Relaxed structures: amorphous La51Si40Al9 oxide

A learned potential made each cell by melting and quenching, and DFT then relaxed it at 0 K.

A cell of the glass, with its volume free (Al3La19O63Si15), relaxed in r2SCAN+rVV10:
100
Lattice="11.3123 0 0 0 11.3123 0 0 0 11.3123" pbc="T T T"
Si 3.197 5.249 0.611
O 9.492 8.537 0.69
Al 0.748 1.346 0.972
O 11.041 11.215 1.038
La 0.162 4.492 1.092
Si 8.681 7.21 1.101
La 6.346 4.164 1.18
O 2.434 1.137 1.34
O 5.082 2.226 1.3
O 9.298 5.692 1.271
O 3.579 6.715 1.259
Si 3.834 8.327 1.439
La 6.956 9.78 1.769
O 2.648 4.416 1.916
La 0.338 9.008 2.014
O 4.968 11.036 2.023
O 0.497 6.617 2.104
O 0.277 2.384 2.348
O 7.69 7.532 2.309
O 2.667 9.02 2.311
O 7.173 1.099 2.449
Si 5.565 1.188 2.444
O 5.108 8.365 2.436
La 9.587 1.099 3.055
O 5.579 4.57 3.173
La 2.607 2.592 3.388
O 8.643 10.194 3.513
O 8.771 3.124 3.645
O 10.817 4.872 3.736
Si 0.258 6.339 3.677
O 4.815 1.525 3.85
La 4.068 6.275 4.012
O 0.95 9.938 4.144
La 3.856 10.24 4.17
O 10.633 7.535 4.281
Si 9.434 4.336 4.467
O 8.28 5.42 4.545
O 1.666 6.384 4.453
O 6.28 9.958 4.463
La 8.206 7.648 4.673
La 6.462 3.07 4.91
Si 7.715 10.591 4.853
O 10.728 0.679 5.122
O 2.146 0.781 5.071
O 7.869 0.86 5.21
O 3.575 4.17 5.158
Si 0.798 11.146 5.199
O 3.378 8.408 5.463
O 5.808 6.782 5.61
O 1.101 3.894 5.939
O 9.842 3.801 5.986
La 1.084 8.057 6.116
O 8.425 9.789 6.105
Si 2.604 4.314 6.473
O 0.895 10.433 6.674
O 5.593 2.052 6.829
O 6.576 4.4 6.777
Si 11.118 4.415 6.822
Si 6.562 5.999 6.852
O 7.994 6.773 6.902
O 11.111 6.021 6.972
O 4.465 10.865 7.02
La 9.286 0.481 7.153
O 2.684 5.759 7.211
La 4.675 8.325 7.459
O 2.975 3.17 7.591
Si 5.357 0.746 7.704
La 2.302 0.839 7.737
O 5.678 6.278 8.196
O 6.822 0.227 8.25
O 11.308 3.794 8.315
O 11.307 0.912 8.516
O 10.9 8.366 8.55
La 4.977 3.931 8.613
O 2.742 8.208 8.705
La 8.726 7.695 8.777
O 6.61 8.969 8.858
O 4.434 1.261 8.977
O 9.125 2.244 9.092
La 1.038 6.456 9.119
O 8.799 10.298 9.246
Al 10.913 2.423 9.311
O 8.303 4.861 9.299
Si 7.161 10.39 9.403
Si 8.112 3.287 9.777
O 2.281 10.816 9.808
O 6.589 2.913 9.989
La 11.068 10.221 10.014
Al 2.589 9.113 10.186
O 10.458 5.764 10.36
Si 8.976 5.333 10.825
O 0.289 2.396 10.91
O 1.932 5.292 10.924
O 6.593 10.764 10.864
O 7.899 6.658 10.999
O 1.148 8.59 11.019
O 4.509 4.695 11.146
La 4.111 0.448 11.177
O 8.73 3.703 11.31
O 3.977 9.083 11.3

A cell of the glass, with its volume free (Al3La19O63Si15), relaxed in r2SCAN+rVV10:
100
Lattice="11.2169 0 0 0 11.2169 0 0 0 11.2169" pbc="T T T"
Si 3.367 2.405 0.058
O 6.793 2.974 0.062
Si 8.492 3.42 0.092
O 4.589 1.345 0.237
O 3.847 6.939 0.291
O 9.026 8.332 0.305
La 0.343 8.775 0.417
O 9.228 4.847 0.538
O 0.284 6.263 0.453
O 2.852 9.438 0.542
La 0.235 1.508 0.582
O 6.191 5.61 0.571
O 6.768 11.048 0.73
Si 5.235 6.755 1.212
O 6.003 8.186 1.273
O 2.561 2.387 1.521
La 4.757 10.432 1.703
O 11.145 10.694 1.717
O 8.332 2.925 1.794
Al 10.639 5.395 1.838
O 11.046 3.654 1.946
La 6.438 4.138 2.564
O 4.721 6.104 2.606
La 8.402 8.147 2.58
O 10.925 8.293 2.653
Al 9.719 2.919 2.787
O 9.281 5.941 2.943
O 10.392 1.361 3.076
Si 3.085 2.364 3.081
O 0.719 5.938 3.226
Si 10.513 10.939 3.212
O 4.363 3.352 3.316
O 3.595 0.846 3.429
O 3.934 9.098 3.375
O 9.126 10.227 3.623
O 6.483 9.529 3.657
Si 0.394 7.446 3.834
O 1.969 2.986 4.06
La 2.983 5.699 4.153
O 9.295 3.303 4.436
O 1.817 7.937 4.442
Si 5.174 8.919 4.368
O 0.371 10.884 4.432
O 6.844 2.254 4.552
O 6.764 5.197 4.62
La 2.505 10.275 4.9
O 5.072 7.356 4.959
O 7.705 7.595 5.041
O 10.662 7.453 5.172
Si 6.475 6.584 5.331
La 0.317 1.974 5.402
Si 8.187 2.508 5.415
La 9.334 5.543 5.368
La 4.713 2.283 5.705
O 4.969 9.809 5.712
La 7.699 10.33 5.671
O 9.026 1.172 5.914
O 4.056 4.516 6.074
O 2.413 1.137 6.223
O 0.155 4.443 6.235
O 8.112 3.474 6.714
O 2.53 6.492 6.669
O 6.44 0.775 6.888
O 6.404 6.423 6.978
O 2.442 9.418 7.127
La 0.641 7.95 7.169
Si 3.276 5.206 7.312
O 9.039 6.826 7.505
O 11.184 10.444 7.509
O 7.113 8.885 7.648
La 4.421 8.507 7.676
Si 0.555 4.072 7.754
Si 7.534 7.317 7.817
O 0.062 2.522 7.974
O 2.211 4.11 7.964
O 5.011 2.501 8.187
Si 5.577 0.963 8.262
La 2.083 0.412 8.372
La 8.865 1.948 8.443
O 4.4 11.085 8.374
O 4.081 5.762 8.605
O 0.137 5.203 8.853
Si 10.506 10.164 8.958
O 8.997 10.723 9.049
O 10.641 8.541 9.241
O 7.21 6.957 9.379
O 6.675 0.86 9.474
O 8.253 4.029 9.645
La 5.928 4.619 9.598
O 2.275 7.828 9.724
La 9.487 6.272 9.995
O 4.797 8.89 9.986
O 0.258 10.888 10.089
O 2.163 1.905 10.321
La 2.114 5.465 10.346
La 7.325 9.396 10.314
Si 3.46 8.362 10.718
O 9.468 2.165 10.812
O 3.849 3.901 10.933
Al 6.336 1.301 11.136

A cell of the glass, with its volume free (Al4La18O61Si14), relaxed in r2SCAN+rVV10:
97
Lattice="11.1563 0 0 0 11.1563 0 0 0 11.1563" pbc="T T T"
O 1.502 4.295 0.063
O 9.696 5.656 0.076
O 8.373 2.247 0.182
O 5.682 3.178 0.345
O 10.405 0.505 0.441
O 3.81 5.432 0.399
Si 0.793 1.022 0.642
Al 6.693 1.792 0.568
Si 8.892 6.924 0.698
La 8.152 9.858 1.046
O 1.833 11.001 0.988
Si 2.404 5.179 1.133
O 10.111 7.956 1.118
La 4.317 10.784 1.126
O 1.406 6.442 1.432
La 5.952 5.244 1.494
La 1.107 8.84 1.795
O 0.813 2.022 1.886
O 7.073 0.75 1.988
O 8.121 6.419 2.03
O 5.84 9.201 2.303
O 2.433 4.352 2.53
La 9.397 1.818 2.729
O 9.447 10.359 2.734
Al 1.148 3.27 3.03
O 3.305 9.08 2.978
O 7.633 3.403 3.119
O 4.68 6.745 3.05
O 4.354 0.53 3.164
O 10.691 3.887 3.164
Si 4.767 8.342 3.232
O 5.057 3.93 3.341
La 10.342 6.09 3.264
O 0.371 8.289 3.917
La 6.453 0.051 4.139
Si 6.423 3.647 4.122
O 0.257 0.795 4.463
O 1.758 2.874 4.638
O 8.56 0.931 4.736
La 3.439 5.155 4.656
La 2.768 11.091 4.684
O 5.234 8.668 4.809
La 9.988 9.99 4.925
O 6.634 4.991 5.025
O 1.004 5.971 4.987
O 7.663 9.315 5.232
O 6.261 2.43 5.261
O 9.173 5.862 5.289
Si 0.731 1.939 5.548
Al 1.209 7.794 5.467
Si 6.454 8.517 5.938
Si 7.76 5.613 6.011
O 1.574 9.536 5.955
O 2.923 7.183 6.067
O 4.537 0.789 6.186
O 10.686 2.829 6.159
O 4.094 3.63 6.261
Si 5.014 2.347 6.424
O 6.987 7.014 6.446
O 10.809 7.835 6.541
O 1.632 1.152 6.638
La 8.47 2.091 6.726
La 11.059 5.091 6.818
O 8.055 4.585 7.25
O 5.821 9.092 7.308
O 10.081 10.885 7.375
O 7.517 0.061 7.583
Si 3.062 6.95 7.672
O 5.751 2.348 7.893
Si 10.108 7.943 8.004
O 8.671 8.777 8.019
La 1.237 10.516 8.052
O 1.737 6.136 8.157
O 4.431 6.27 8.213
Si 8.767 10.424 8.212
O 2.95 8.46 8.346
O 9.799 6.435 8.517
La 5.356 11.131 8.528
O 9.319 2.128 8.882
O 2.667 3.246 9.049
La 6.487 7.42 9.021
O 11.117 8.65 9.056
O 0.076 4.138 9.171
La 4.704 4.105 9.396
O 3.18 10.618 9.614
La 8.709 4.28 9.654
Si 3.368 8.995 9.843
O 8.766 10.712 9.826
Si 1.314 3.351 9.865
O 6.648 5.376 10.088
La 0.581 6.571 10.216
O 4.949 8.841 10.174
Al 9.337 1.175 10.318
O 0.982 1.81 10.367
O 5.964 0.483 10.75
O 7.899 7.808 10.923
O 2.351 8.376 10.914

A cell of the glass, with its volume free (Al3La19O63Si15), relaxed in r2SCAN+rVV10:
100
Lattice="11.4406 0 0 0 11.4406 0 0 0 11.4406" pbc="T T T"
Al 6.659 0.53 0.046
O 1.928 11.002 0.227
Si 10.432 3.832 0.271
O 7.793 10.715 0.288
Si 4.288 7.078 0.413
La 0.893 8.868 0.644
O 2.978 3.228 0.913
O 10.676 0.008 1.114
O 4.697 8.483 1.149
La 1.151 1.697 1.164
O 6.386 1.846 1.151
O 4.025 5.708 1.155
O 7.445 7.395 1.167
O 7.067 4.496 1.33
O 1.42 6.777 1.594
O 10.768 3.35 1.791
La 8.736 9.281 1.774
Al 3.639 4.31 2.171
Al 6.479 3.118 2.313
Si 5.102 8.85 2.728
O 6.434 9.773 2.722
Si 10.73 11.259 2.763
O 11.396 9.73 2.961
O 4.993 3.656 3.055
Si 1.432 6.204 3.132
O 2.359 4.857 3.244
O 0.304 0.961 3.346
La 7.341 6.165 3.257
O 9.214 11.207 3.343
O 5.364 7.381 3.404
O 11.332 5.723 3.491
O 8.852 7.763 3.504
O 3.85 9.526 3.469
O 7.752 3.395 3.603
La 10.694 3.654 4.152
O 1.701 7.383 4.22
La 2.058 10.329 4.642
La 7.212 10.841 4.64
La 10.67 7.627 4.783
O 6.389 1.687 5.03
Si 7.516 2.819 5.106
O 9.145 5.406 5.139
O 2.937 0.846 5.25
O 8.986 2.19 5.568
La 4.423 7.541 5.631
O 6.814 6.495 5.728
O 6.067 9.282 5.713
La 4.231 2.329 5.942
O 8.996 9.579 5.86
O 7.215 3.97 6.242
Si 7.976 5.482 6.246
O 0.167 9.578 6.241
O 0.126 4.233 6.272
O 2.911 9.022 6.393
O 10.302 0.308 6.822
O 4.397 4.936 6.814
Si 10.189 10.107 6.822
Si 9.162 1.46 7.053
O 11.084 6.85 7.171
O 7.746 0.694 7.278
Si 0.402 5.418 7.318
O 2.029 5.911 7.349
O 2.493 3.224 7.431
La 7.343 8.578 7.425
Si 3.086 4.688 7.738
O 8.252 5.983 7.766
La 1.481 8.536 7.985
O 5.337 1.647 8.137
O 5.269 7.625 8.085
O 9.654 2.368 8.236
O 9.851 9.486 8.299
Si 6.576 0.661 8.481
La 0.498 2.436 8.542
O 6.254 10.504 8.485
La 5.905 5.481 8.582
O 0.222 4.855 8.838
O 3.533 4.74 9.317
O 2.699 10.192 9.276
O 0.359 11.409 9.498
La 9.981 6.938 9.616
O 7.339 1.051 9.871
O 2.379 1.456 9.907
La 4.816 9.444 9.945
O 0.704 7.485 10.023
O 7.64 8.171 9.951
Si 1.889 11.351 10.071
O 6.347 3.791 10.271
La 9.567 10.984 10.275
La 4.441 2.372 10.522
O 7.918 5.73 10.617
O 5.578 6.839 10.82
O 5.034 0.113 10.931
O 0.118 2.971 10.862
La 1.662 5.517 10.905
O 3.123 7.548 10.851
Si 7.175 7.135 11.077
O 8.925 3.379 11.238
Si 7.546 4.225 11.247
O 10.161 8.888 11.292
O 10.68 5.4 11.411

A cell of the glass, with its volume free (Al3La19O63Si15), relaxed in r2SCAN+rVV10:
100
Lattice="11.2375 0 0 0 11.2375 0 0 0 11.2375" pbc="T T T"
Al 1.109 1.934 0.049
O 5.392 6.153 0.022
Si 7.764 10.685 0.029
O 7.83 3.39 0.123
O 7.915 9.073 0.054
La 0.141 6.816 0.484
O 6.154 10.943 0.53
O 11.198 0.941 0.842
O 8.586 0.459 0.951
O 1.468 3.37 1.014
La 1.609 10.241 1.147
La 6.945 7.379 1.15
O 10.743 9.207 1.233
La 3.861 4.725 1.322
O 2.257 7.985 1.441
O 10.013 3.491 1.565
Si 8.375 3.713 1.579
O 5.235 2.692 1.705
O 3.979 10.98 1.985
Si 0.336 3.733 2.13
O 7.931 5.18 2.101
Si 5.573 10.713 2.103
O 9.389 7.253 2.252
O 0.465 5.277 2.609
O 4.915 6.686 2.604
Si 10.174 8.66 2.623
O 6.171 9.319 2.604
O 7.81 2.676 2.743
La 9.988 0.797 2.78
Si 6.194 2.283 2.929
O 6.271 0.648 3.073
O 0.453 2.706 3.382
Al 8.657 6.142 3.412
O 0.809 10.99 3.368
La 2.228 7.076 3.529
O 0.174 8.16 3.534
O 9.265 9.675 3.482
O 3.142 4.86 3.76
O 7.264 7.194 3.822
Si 5.686 6.814 3.986
La 2.748 0.651 4.221
O 5.713 3.042 4.28
O 9.229 5.158 4.685
Al 4.327 4.143 4.824
O 5.642 5.5 4.921
O 4.945 7.951 4.947
O 2.592 9.063 4.851
La 7.285 9.751 4.936
O 4.783 10.609 4.967
La 0.132 4.251 5.136
O 3.213 2.63 5.351
Si 4.059 9.284 5.441
La 0.194 9.654 5.436
O 9.347 11.2 5.568
O 9.75 2.606 5.728
O 0.48 6.927 5.843
La 7.615 3.953 5.96
O 1.661 0.142 6.15
Si 9.414 1.242 6.564
O 4.276 4.317 6.668
O 7.414 8.414 6.679
O 5.266 1.899 6.857
Si 3.866 2.747 6.857
O 7.806 1.581 6.989
O 4.162 9.134 7.073
La 5.301 6.721 7.189
O 0.852 4.823 7.3
Si 0.294 6.357 7.329
O 6.807 5.161 7.593
O 6.231 10.829 7.63
Si 6.414 1.216 7.78
O 9.948 6.286 7.835
O 0.08 9.57 7.838
O 10.276 1.037 7.893
O 2.933 2.366 8.089
Si 5.028 9.9 8.288
La 1.498 0.442 8.418
O 1.162 7.196 8.461
O 8.876 3.941 8.764
O 3.912 6.116 8.818
La 8.337 8.646 8.836
Si 0.497 8.61 9.059
O 5.657 8.626 9.085
O 4.038 10.841 9.105
O 6.382 1.941 9.211
Si 9.449 5.406 9.199
La 2.094 4.413 9.31
O 0.54 2.392 9.724
O 8.121 11.026 9.714
La 6.353 4.493 9.774
O 8.239 6.299 9.901
O 10.444 8.178 9.905
La 9.384 1.93 9.987
O 1.643 9.265 10.001
O 10.764 5.238 10.148
La 3.61 7.632 10.406
O 4.128 3.597 10.523
La 4.58 1.356 10.795
O 2.388 0.828 10.946
O 2.276 5.854 11.13

A cell of the glass, with its volume free (Al4La18O61Si14), relaxed in r2SCAN+rVV10:
97
Lattice="11.1824 0 0 0 11.1824 0 0 0 11.1824" pbc="T T T"
La 1.255 1.893 0.018
O 4.416 9.31 0.224
O 9.529 5.591 0.322
O 3.307 3.352 0.428
O 5.772 0.367 0.467
O 4.337 6.131 0.503
Al 4.61 1.858 0.581
O 6.84 6.213 0.923
Si 5.445 10.136 1.174
O 0.743 5.171 1.252
La 8.66 7.621 1.374
La 2.788 7.994 1.383
O 6.776 9.232 1.374
O 3.098 1.146 1.456
Si 5.427 6.127 1.711
O 0.109 7.736 1.672
O 11.158 1.78 1.904
O 7.742 3.336 2.037
La 10.899 10.504 2.087
O 5.191 2.305 2.296
O 1.969 9.984 2.251
Si 0.294 6.303 2.372
O 5.401 4.742 2.584
O 4.736 10.311 2.65
Al 3.171 11.158 2.746
Si 6.32 3.336 2.825
La 2.867 3.414 2.797
O 4.949 7.237 2.793
O 10.118 5.824 3.144
O 9.168 9.325 3.068
O 1.679 6.3 3.283
La 9.843 2.933 3.388
O 7.635 6.585 3.771
La 6.756 9.3 3.905
O 0.064 0.109 4.226
O 2.892 0.942 4.224
O 0.935 2.996 4.25
O 6.468 3.398 4.424
Si 9.026 6.084 4.454
O 6.411 0.473 4.623
Al 1.216 1.301 4.719
O 3.724 3.864 4.868
Si 1.711 6.814 4.9
La 5.387 5.762 4.964
O 1.362 8.381 4.972
O 8.897 1.555 5.139
O 9.073 4.652 5.216
O 9.562 7.273 5.399
O 3.189 6.589 5.523
La 10.351 9.467 5.536
Si 7.677 0.571 5.636
O 0.669 5.849 5.643
O 5.432 8.489 5.604
La 4.976 2.067 5.7
O 8.154 10.219 5.791
O 1.02 1.615 6.468
La 1.869 4.08 6.574
La 2.972 8.872 6.821
O 7.116 1.264 7.044
La 9.221 2.905 7.13
O 5.849 4.273 7.081
O 6.925 6.66 7.075
O 0.953 10.245 7.054
Al 6.045 8.194 7.18
O 10.994 4.107 7.542
La 10.275 6.331 7.481
O 4.125 0.05 7.635
Si 0.732 0.518 7.62
O 3.522 2.607 7.804
Si 6.808 5.263 7.919
O 1.295 7.52 7.92
O 9.53 8.638 7.915
O 4.609 7.889 8.148
O 10.401 0.789 8.207
O 8.314 4.744 8.285
O 6.862 9.25 8.343
Si 3.366 1.153 8.529
O 2.469 5.319 8.7
O 1.761 0.857 8.851
Si 8.394 9.024 8.951
Si 1.753 6.693 9.231
La 6.385 0.691 9.312
O 6.203 5.478 9.429
O 8.548 10.566 9.554
Si 9.616 0.614 9.674
O 8.59 1.883 9.681
La 4.196 4.226 9.739
O 0.305 6.158 9.897
O 3.979 1.282 10.006
La 5.632 7.705 10.213
O 8.171 8.025 10.199
O 2.528 7.544 10.332
O 10.961 3.577 10.556
O 5.928 2.777 10.671
O 10.655 0.273 10.825
La 7.881 4.027 10.85
Si 10.989 5.096 11.031
